Relaxed structures: Pm-3m PrMg(100) on R-3 La4Ti3O12(10-14)

4 cells of PrMg(100) on 1 of La4Ti3O12(10-14), with [011] along [1-210]; the film is strained by +0.4% and −2.3% in the plane and +1.6% along its normal. The learned potential PET-MAD placed the film on the substrate, for up to three pairs of terminations. DFT then relaxed up to 6 Å on each side of the interface, with the rest of the substrate held and the rest of the film rigid, and the same atoms of each slab alone.

The interface (20 La, 12 Mg, 60 O, 12 Pr and 15 Ti atoms), relaxed in r2SCAN+rVV10:
119
Lattice="5.5496 0 0 0 10.8004 0 0 0 44.8" pbc="T T F"
O 5.124 5.248 6.682
La 5.199 3.057 7.177
O 4.414 0.734 7.71
O 5.278 8.518 7.829
Ti 5.392 6.598 7.869
O 1.58 10.659 8.004
La 2.609 8.466 8.535
O 1.194 3.181 8.709
O 1.391 6.423 8.739
Ti 5.471 10.429 8.708
O 4.096 3.354 9.125
O 4.173 6.457 9.175
La 2.748 1.23 9.561
O 3.855 9.797 9.943
O 0.038 1.12 10.009
Ti 0.077 3.112 10.285
O 1.105 9.56 10.391
La 2.774 5.04 10.518
O 0.352 4.849 10.916
O 2.547 7.534 10.902
La 0.008 7.34 11.104
O 1.744 2.701 11.292
Ti 2.744 9.196 11.632
O 4.412 2.777 11.794
O 2.99 0.451 12.092
La 5.545 0.202 12.229
O 4.01 6.045 12.601
O 4.377 8.87 12.554
Ti 2.775 2.246 12.833
O 1.173 6.421 13.112
O 1.539 9.247 13.064
La 0 4.16 13.412
O 2.454 4.064 13.48
O 1.229 1.687 13.894
Ti 2.775 6.063 14
O 4.001 2.016 14.341
La 0 7.913 14.626
O 5.183 10.452 14.7
O 3.141 7.691 14.834
La 2.775 10.23 14.908
O 4.324 5.327 15.194
Ti 0 1.28 15.534
O 1.546 5.656 15.64
La 2.775 3.184 16.122
O 0.32 3.279 16.054
O 1.602 0.922 16.422
O 1.236 8.897 16.47
Ti 0 5.097 16.701
O 4.314 1.298 16.933
O 3.948 9.273 16.981
O 5.229 6.916 17.349
La 2.775 7.011 17.281
O 4.004 4.538 17.763
Ti 0 8.914 17.869
O 1.226 4.868 18.209
La 2.775 10.764 18.495
O 2.409 2.503 18.569
O 0.366 10.543 18.703
La 0 2.282 18.777
O 1.549 8.179 19.062
Ti 2.775 4.132 19.403
O 4.321 8.508 19.509
O 3.095 6.13 19.923
La 0 6.035 19.991
O 4.01 0.948 20.339
O 4.377 3.773 20.291
Ti 2.775 7.949 20.57
O 1.21 1.325 20.823
O 1.561 4.175 20.834
La 5.533 9.883 21.157
O 2.433 9.777 21.255
O 1.238 7.374 21.646
Ti 2.775 0.976 21.754
O 4.052 7.813 22.004
La 0.033 2.842 22.267
O 5.103 5.293 22.525
O 3.171 2.593 22.679
O 4.158 0.166 23.061
Ti 5.481 6.992 23.111
La 2.74 5.123 23.224
O 1.418 0.578 23.347
O 0.275 8.993 23.718
La 2.765 8.946 23.762
O 1.122 3.65 24.281
O 1.417 6.787 24.261
O 4.152 6.989 24.461
Ti 5.509 10.739 24.529
La 2.704 1.752 24.988
O 5.169 1.725 25.26
O 3.62 4.018 25.459
Ti 5.471 3.803 25.71
O 4.113 9.945 25.706
O 1.272 10.293 25.935
La 0.101 7.855 26.003
O 0.506 5.321 26.62
Pr 0.017 1.003 27.591
Pr 2.511 4.276 27.623
Pr 2.78 9.471 27.773
Pr 5.311 6.342 28.656
Mg 2.711 1.331 29.754
Mg 5.353 3.528 29.937
Mg 5.503 9.296 29.903
Mg 2.533 6.794 30.087
Pr 2.597 3.932 31.847
Pr 2.682 9.375 31.933
Pr 5.448 1.139 31.998
Pr 5.367 6.591 32.076
Mg 2.634 1.204 33.913
Mg 5.409 3.905 33.913
Mg 2.634 6.605 33.913
Mg 5.409 9.305 33.913
Pr 5.41 1.203 35.964
Pr 2.635 3.903 35.964
Pr 5.41 6.603 35.964
Pr 2.635 9.303 35.964
Mg 2.639 1.201 38.034
Mg 5.414 3.901 38.034
Mg 2.639 6.601 38.034
Mg 5.414 9.301 38.034

The slab of R-3 La4Ti3O12(10-14) alone (20 La, 60 O and 15 Ti atoms), relaxed in r2SCAN+rVV10:
95
Lattice="5.5496 0 0 0 10.8004 0 0 0 33.6" pbc="T T F"
O 5.124 5.248 6.782
La 5.199 3.057 7.277
O 4.414 0.734 7.81
O 5.278 8.518 7.928
Ti 5.392 6.598 7.968
O 1.58 10.659 8.103
La 2.609 8.466 8.634
O 1.194 3.181 8.808
O 1.391 6.423 8.838
Ti 5.471 10.429 8.808
O 4.096 3.354 9.225
O 4.173 6.457 9.274
La 2.748 1.23 9.66
O 3.855 9.797 10.043
O 0.038 1.12 10.109
Ti 0.077 3.112 10.384
O 1.105 9.56 10.491
La 2.774 5.04 10.617
O 0.352 4.849 11.016
O 2.547 7.534 11.002
La 0.008 7.34 11.204
O 1.744 2.701 11.391
Ti 2.744 9.196 11.732
O 4.412 2.777 11.894
O 2.99 0.451 12.192
La 5.545 0.202 12.329
O 4.01 6.045 12.7
O 4.377 8.87 12.653
Ti 2.775 2.246 12.932
O 1.173 6.421 13.211
O 1.539 9.247 13.164
La 0 4.16 13.512
O 2.454 4.064 13.58
O 1.229 1.687 13.993
Ti 2.775 6.063 14.099
O 4.001 2.016 14.44
La 0 7.913 14.726
O 5.183 10.452 14.799
O 3.141 7.691 14.934
La 2.775 10.23 15.008
O 4.324 5.327 15.293
Ti 0 1.28 15.634
O 1.546 5.656 15.739
La 2.775 3.184 16.221
O 0.32 3.279 16.153
O 1.602 0.922 16.522
O 1.236 8.897 16.569
Ti 0 5.097 16.801
O 4.314 1.298 17.032
O 3.948 9.273 17.08
O 5.229 6.916 17.448
La 2.775 7.011 17.381
O 4.004 4.538 17.862
Ti 0 8.914 17.968
O 1.226 4.868 18.309
La 2.775 10.764 18.594
O 2.409 2.503 18.668
O 0.366 10.543 18.803
La 0 2.282 18.876
O 1.549 8.179 19.162
Ti 2.775 4.132 19.503
O 4.321 8.508 19.608
O 3.095 6.13 20.022
La 0 6.035 20.09
O 4.01 0.948 20.438
O 4.377 3.773 20.39
Ti 2.775 7.949 20.67
O 1.553 4.195 20.907
O 1.192 1.279 20.971
La 0.006 9.958 21.288
O 2.579 9.737 21.421
O 1.143 7.423 21.714
Ti 2.818 0.986 21.866
O 3.828 7.496 22.208
La 0.009 2.838 22.411
O 3 2.653 22.598
O 5.213 5.337 22.608
La 2.793 5.148 22.956
O 4.451 0.622 23.121
Ti 5.486 7.067 23.24
O 5.526 9.064 23.532
O 1.686 0.396 23.57
La 2.824 8.957 23.946
O 1.399 3.742 24.34
O 1.481 6.83 24.367
O 4.201 3.726 24.761
O 4.355 7.002 24.806
Ti 0.102 10.557 24.815
La 2.94 1.723 24.967
O 3.984 10.363 25.514
O 0.354 1.672 25.73
Ti 0.192 3.569 25.652
O 1.145 9.443 25.816
La 0.379 7.128 26.332
O 0.44 4.906 26.858

The strained slab of Pm-3m PrMg(100) alone (12 Mg and 12 Pr atoms), relaxed in r2SCAN+rVV10:
24
Lattice="5.5496 0 0 0 10.8004 0 0 0 24" pbc="T T F"
Pr 5.402 1.166 7.179
Pr 2.627 3.866 7.179
Pr 5.402 6.566 7.179
Pr 2.627 9.266 7.179
Mg 2.627 1.166 9.046
Mg 5.402 3.866 9.046
Mg 2.627 6.566 9.046
Mg 5.402 9.266 9.046
Pr 5.402 1.166 10.971
Pr 2.627 3.866 10.971
Pr 5.402 6.566 10.971
Pr 2.627 9.266 10.971
Mg 2.627 1.166 12.931
Mg 5.402 3.866 12.931
Mg 2.627 6.566 12.931
Mg 5.402 9.266 12.931
Pr 5.403 1.164 14.983
Pr 2.629 3.864 14.983
Pr 5.403 6.564 14.983
Pr 2.629 9.265 14.983
Mg 2.633 1.162 17.052
Mg 5.407 3.862 17.052
Mg 2.633 6.563 17.052
Mg 5.407 9.263 17.052

The interface (20 La, 12 Mg, 60 O, 12 Pr and 15 Ti atoms), relaxed in r2SCAN+rVV10:
119
Lattice="5.5496 0 0 0 10.8004 0 0 0 46.08" pbc="T T F"
O 0.248 5.388 7.107
O 3.499 6.895 7.386
La 2.281 4.884 7.776
Ti 5.168 6.651 8.26
O 5.436 8.558 8.658
O 1.618 10.687 8.674
La 2.636 8.349 8.993
O 1.364 3.321 9.335
O 1.369 6.355 9.271
Ti 0.116 10.243 9.601
O 3.977 3.528 9.681
O 4.219 6.295 9.802
O 5.262 1.197 10.245
La 2.8 1.381 10.169
Ti 0.018 3.215 10.536
O 3.785 9.83 10.474
O 1.006 9.719 11.078
La 2.8 4.988 11.316
O 2.484 7.594 11.421
O 0.377 4.798 11.528
La 0.034 7.266 11.575
O 1.51 2.439 11.896
Ti 2.813 9.216 12.212
O 4.236 2.857 12.279
O 3.073 0.432 12.72
La 5.547 0.335 12.829
O 4.01 6.045 13.141
O 4.377 8.87 13.093
Ti 2.775 2.246 13.372
O 1.539 9.247 13.604
O 1.173 6.421 13.652
O 2.454 4.064 14.02
La 0 4.16 13.952
O 1.229 1.687 14.434
Ti 2.775 6.063 14.539
O 4.001 2.016 14.88
La 0 7.913 15.166
O 5.183 10.452 15.239
O 3.141 7.691 15.374
La 2.775 10.23 15.448
O 4.324 5.327 15.733
Ti 0 1.28 16.074
O 1.546 5.656 16.18
O 0.32 3.279 16.593
La 2.775 3.184 16.661
O 1.602 0.922 16.962
O 1.236 8.897 17.009
Ti 0 5.097 17.241
O 4.314 1.298 17.473
O 3.948 9.273 17.52
La 2.775 7.011 17.821
O 5.229 6.916 17.889
O 4.004 4.538 18.302
Ti 0 8.914 18.408
O 1.226 4.868 18.749
La 2.775 10.764 19.034
O 2.409 2.503 19.108
O 0.366 10.543 19.243
La 0 2.282 19.317
O 1.549 8.179 19.602
Ti 2.775 4.132 19.943
O 4.321 8.508 20.049
La 0 6.035 20.53
O 3.095 6.13 20.462
O 4.377 3.773 20.831
O 4.01 0.948 20.878
Ti 2.775 7.949 21.11
O 1.532 4.144 21.332
O 1.177 1.323 21.467
La 5.545 9.868 21.7
O 2.493 9.762 21.813
O 1.272 7.339 22.158
Ti 2.782 0.988 22.309
O 4.016 7.684 22.577
La 0.025 2.868 22.96
O 5.182 5.348 23.022
O 3.158 2.621 23.092
La 2.788 5.19 23.056
O 4.441 0.361 23.534
Ti 5.524 7.03 23.893
O 1.7 0.456 24.052
O 0.299 8.986 24.154
La 2.736 8.914 24.281
O 1.637 6.684 24.677
O 1.409 3.78 24.795
Ti 5.475 10.693 25.062
O 4.218 7.025 25.154
O 4.165 3.91 25.387
La 2.912 1.843 25.571
O 0.011 1.577 25.976
O 3.974 10.139 26.086
Ti 0.252 3.742 26.277
La 2.878 5.62 26.385
O 0.406 5.421 26.946
O 1.849 3.072 27.35
Pr 3.333 9.415 28.242
Pr 0.433 1.302 28.439
Pr 0.277 6.381 29
Pr 3.047 3.601 29.269
Mg 3.07 6.665 30.642
Mg 0.407 9.285 30.636
Mg 3.194 0.887 30.781
Mg 0.316 3.725 30.997
Pr 0.382 1.076 32.739
Pr 0.335 6.516 32.739
Pr 3.117 3.846 32.802
Pr 3.155 9.133 32.754
Mg 3.135 1.091 34.701
Mg 0.36 3.791 34.701
Mg 3.135 6.491 34.701
Mg 0.36 9.191 34.701
Pr 0.361 1.089 36.753
Pr 3.136 3.789 36.753
Pr 0.361 6.49 36.753
Pr 3.136 9.19 36.753
Mg 3.14 1.087 38.822
Mg 0.365 3.788 38.822
Mg 3.14 6.488 38.822
Mg 0.365 9.188 38.822

The slab of R-3 La4Ti3O12(10-14) alone (20 La, 60 O and 15 Ti atoms), relaxed in r2SCAN+rVV10:
95
Lattice="5.5496 0 0 0 10.8004 0 0 0 33.6" pbc="T T F"
O 0.248 5.388 6.782
O 3.499 6.895 7.062
La 2.281 4.884 7.452
Ti 5.168 6.651 7.935
O 5.436 8.558 8.333
O 1.618 10.687 8.35
La 2.636 8.349 8.668
O 1.369 6.355 8.946
O 1.364 3.321 9.01
Ti 0.116 10.243 9.276
O 3.977 3.528 9.356
O 4.219 6.295 9.477
La 2.8 1.381 9.845
O 5.262 1.197 9.921
O 3.785 9.83 10.15
Ti 0.018 3.215 10.211
O 1.006 9.719 10.753
La 2.8 4.988 10.991
O 2.484 7.594 11.096
O 0.377 4.798 11.203
La 0.034 7.266 11.251
O 1.51 2.439 11.572
Ti 2.813 9.216 11.887
O 4.236 2.857 11.954
O 3.073 0.432 12.395
La 5.547 0.335 12.504
O 4.01 6.045 12.816
O 4.377 8.87 12.768
Ti 2.775 2.246 13.048
O 1.173 6.421 13.327
O 1.539 9.247 13.279
La 0 4.16 13.627
O 2.454 4.064 13.695
O 1.229 1.687 14.109
Ti 2.775 6.063 14.215
O 4.001 2.016 14.556
La 0 7.913 14.841
O 5.183 10.452 14.915
O 3.141 7.691 15.049
La 2.775 10.23 15.123
O 4.324 5.327 15.409
Ti 0 1.28 15.749
O 1.546 5.656 15.855
La 2.775 3.184 16.337
O 0.32 3.279 16.269
O 1.602 0.922 16.637
O 1.236 8.897 16.685
Ti 0 5.097 16.916
O 4.314 1.298 17.148
O 3.948 9.273 17.195
La 2.775 7.011 17.496
O 5.229 6.916 17.564
O 4.004 4.538 17.978
Ti 0 8.914 18.083
O 1.226 4.868 18.424
La 2.775 10.764 18.71
O 2.409 2.503 18.783
O 0.366 10.543 18.918
La 0 2.282 18.992
O 1.549 8.179 19.277
Ti 2.775 4.132 19.618
O 4.321 8.508 19.724
O 3.095 6.13 20.137
La 0 6.035 20.206
O 4.377 3.773 20.506
O 4.01 0.948 20.553
Ti 2.775 7.949 20.785
O 1.538 4.166 21.004
O 1.154 1.319 21.1
La 0.004 9.846 21.338
O 2.477 9.767 21.442
Ti 2.739 0.98 21.943
O 1.311 7.355 21.889
O 4.037 7.756 22.259
La 5.524 2.92 22.596
O 5.176 5.399 22.644
O 3.069 2.598 22.745
La 2.769 5.21 22.845
O 4.498 0.432 23.09
Ti 5.54 6.986 23.619
O 1.727 0.384 23.695
O 0.282 8.998 23.93
La 2.754 8.833 23.98
O 1.324 3.904 24.353
O 1.576 6.664 24.496
Ti 5.413 10.753 24.571
O 4.183 6.886 24.809
O 4.16 3.864 24.876
La 2.894 1.864 25.171
O 0.058 1.664 25.48
O 3.919 10.306 25.501
Ti 0.341 3.581 25.888
La 3.194 5.35 26.36
O 2.011 3.321 26.771
O 5.274 4.86 27.017

The interface (20 La, 12 Mg, 60 O, 12 Pr and 15 Ti atoms), relaxed in r2SCAN+rVV10:
119
Lattice="5.5496 0 0 0 10.8004 0 0 0 44.8" pbc="T T F"
O 0.248 5.388 6.912
O 3.499 6.895 7.192
La 2.281 4.884 7.582
Ti 5.168 6.651 8.065
O 5.436 8.558 8.463
O 1.618 10.687 8.48
La 2.636 8.349 8.798
O 1.364 3.321 9.14
O 1.369 6.355 9.076
Ti 0.116 10.243 9.406
O 3.977 3.528 9.486
O 4.219 6.295 9.607
La 2.8 1.381 9.975
O 5.262 1.197 10.05
Ti 0.018 3.215 10.341
O 3.785 9.83 10.28
O 1.006 9.719 10.883
La 2.8 4.988 11.121
O 2.484 7.594 11.226
O 0.377 4.798 11.333
La 0.034 7.266 11.38
O 1.51 2.439 11.702
Ti 2.813 9.216 12.017
O 4.236 2.857 12.084
O 3.073 0.432 12.525
La 5.547 0.335 12.634
O 4.01 6.045 12.946
O 4.377 8.87 12.898
Ti 2.775 2.246 13.177
O 1.539 9.247 13.409
O 1.173 6.421 13.457
O 2.454 4.064 13.825
La 0 4.16 13.757
O 1.229 1.687 14.239
Ti 2.775 6.063 14.345
O 4.001 2.016 14.685
La 0 7.913 14.971
O 5.183 10.452 15.045
O 3.141 7.691 15.179
La 2.775 10.23 15.253
O 4.324 5.327 15.538
Ti 0 1.28 15.879
O 1.546 5.656 15.985
O 0.32 3.279 16.399
La 2.775 3.184 16.467
O 1.602 0.922 16.767
O 1.236 8.897 16.815
Ti 0 5.097 17.046
O 4.314 1.298 17.278
O 3.948 9.273 17.325
La 2.775 7.011 17.626
O 5.229 6.916 17.694
O 4.004 4.538 18.108
Ti 0 8.914 18.213
O 1.226 4.868 18.554
La 2.775 10.764 18.84
O 2.409 2.503 18.913
O 0.366 10.543 19.048
La 0 2.282 19.122
O 1.549 8.179 19.407
Ti 2.775 4.132 19.748
O 4.321 8.508 19.854
La 0 6.035 20.335
O 3.095 6.13 20.267
O 4.377 3.773 20.636
O 4.01 0.948 20.683
Ti 2.775 7.949 20.915
O 1.528 4.159 21.145
O 1.184 1.318 21.264
La 0.004 9.889 21.479
O 2.518 9.755 21.641
O 1.269 7.308 22.009
Ti 2.789 0.993 22.117
O 3.986 7.623 22.438
La 0.006 2.878 22.73
O 3.12 2.643 22.901
La 2.768 5.194 22.886
O 5.178 5.334 22.861
O 4.533 0.473 23.272
Ti 5.535 7.05 23.633
O 1.768 0.445 23.855
O 0.281 9.029 23.897
La 2.74 8.903 24.109
O 1.413 3.86 24.619
O 1.604 6.748 24.627
Ti 5.508 10.75 24.793
O 4.383 7.077 25.127
O 4.133 3.917 25.186
La 2.895 1.854 25.383
O 0.096 1.642 25.703
O 3.961 10.253 25.702
Ti 0.242 3.728 26.032
La 2.898 5.622 26.283
Mg 0.109 7.392 26.76
O 0.317 5.36 26.914
O 1.708 3.119 27.281
Mg 3.322 9.652 27.507
Mg 0.517 1.382 27.852
Mg 3.25 3.336 28.521
Pr 0.486 4.591 29.264
Pr 0.631 9.251 29.63
Pr 3.328 6.929 29.895
Pr 3.515 0.862 30.15
Mg 0.717 1.509 31.625
Mg 3.333 3.929 31.615
Mg 0.58 6.695 31.881
Mg 3.358 9.251 32.026
Pr 3.373 1.263 33.783
Pr 0.598 3.963 33.783
Pr 3.373 6.664 33.783
Pr 0.598 9.364 33.783
Mg 0.601 1.262 35.819
Mg 3.375 3.962 35.819
Mg 0.601 6.662 35.819
Mg 3.375 9.363 35.819
Pr 3.375 1.258 37.733
Pr 0.6 3.958 37.733
Pr 3.375 6.659 37.733
Pr 0.6 9.359 37.733

The strained slab of Pm-3m PrMg(100) alone (12 Mg and 12 Pr atoms), relaxed in r2SCAN+rVV10:
24
Lattice="5.5496 0 0 0 10.8004 0 0 0 24" pbc="T T F"
Mg 0.576 1.236 7.096
Mg 3.351 3.936 7.096
Mg 0.576 6.636 7.096
Mg 3.351 9.336 7.096
Pr 3.351 1.236 9.156
Pr 0.576 3.936 9.156
Pr 3.351 6.636 9.156
Pr 0.576 9.337 9.156
Mg 0.576 1.236 11.133
Mg 3.35 3.937 11.133
Mg 0.576 6.637 11.133
Mg 3.35 9.337 11.133
Pr 3.35 1.236 13.102
Pr 0.575 3.937 13.102
Pr 3.35 6.637 13.102
Pr 0.575 9.337 13.102
Mg 0.578 1.235 15.138
Mg 3.352 3.935 15.138
Mg 0.578 6.636 15.138
Mg 3.352 9.336 15.138
Pr 3.352 1.232 17.052
Pr 0.577 3.932 17.052
Pr 3.352 6.632 17.052
Pr 0.577 9.332 17.052
